Relaxed surfaces of Zr2SiSe (Cmcm)

Miller indices refer to the conventional cell with roughly a = 3.8 Å, b = 21.5 Å, c = 3.8 Å. A slab's termination, or an adsorbate's site, needn't be the most stable one. Unless it was free, the lattice is the bulk crystal's, which may come from another functional.

A (152) slab (14 Se, 14 Si and 28 Zr atoms), relaxed in r2SCAN:
56
Lattice="8.3289 0 0 0.0573 11.6507 0 0 0 26.9215" pbc="T T F"
Zr 0.71 4.798 7.787
Se 3.203 5.708 7.864
Si 0.546 2.267 8.425
Zr 2.261 0.154 8.79
Si 4.711 0.931 9.029
Zr 3.034 3.293 9.161
Zr 5.519 5.515 9.213
Se 7.991 6.595 9.426
Se 2.299 9.236 9.387
Si 5.598 2.998 9.939
Zr 7.216 0.781 10.178
Zr 4.659 10.221 10.294
Zr 2.198 6.294 10.515
Zr 8.078 3.978 10.571
Si 1.352 1.672 10.706
Se 4.726 7.313 11.04
Se 7.233 9.852 10.979
Si 2.22 3.717 11.644
Zr 1.409 10.757 11.624
Zr 3.862 1.363 11.724
Zr 4.724 4.663 12.116
Zr 7.277 6.883 12.08
Si 6.349 2.302 12.214
Se 1.414 7.913 12.636
Se 3.887 10.431 12.808
Si 7.227 4.352 13.138
Zr 0.538 1.991 13.249
Zr 6.426 11.42 13.227
Zr 1.403 5.3 13.673
Zr 3.901 7.522 13.695
Si 3.043 2.939 13.784
Se 6.44 8.511 14.114
Se 0.584 11.029 14.285
Si 3.92 4.989 14.707
Zr 2.992 0.408 14.841
Zr 5.545 2.628 14.805
Zr 6.407 5.928 15.197
Si 8.049 3.574 15.277
Zr 0.588 8.185 15.297
Se 3.094 9.089 15.943
Se 5.601 11.628 15.881
Si 0.588 5.619 16.215
Zr 8.071 0.997 16.407
Zr 2.192 3.313 16.35
Zr 5.668 8.72 16.628
Zr 3.054 6.51 16.744
Si 4.671 4.293 16.982
Se 2.278 0.696 17.496
Se 8.028 9.706 17.535
Zr 4.75 1.776 17.709
Zr 7.236 3.998 17.761
Si 5.558 6.36 17.892
Zr 8.008 7.137 18.132
Si 1.394 5.024 18.497
Se 7.066 1.583 19.057
Zr 1.23 2.493 19.134
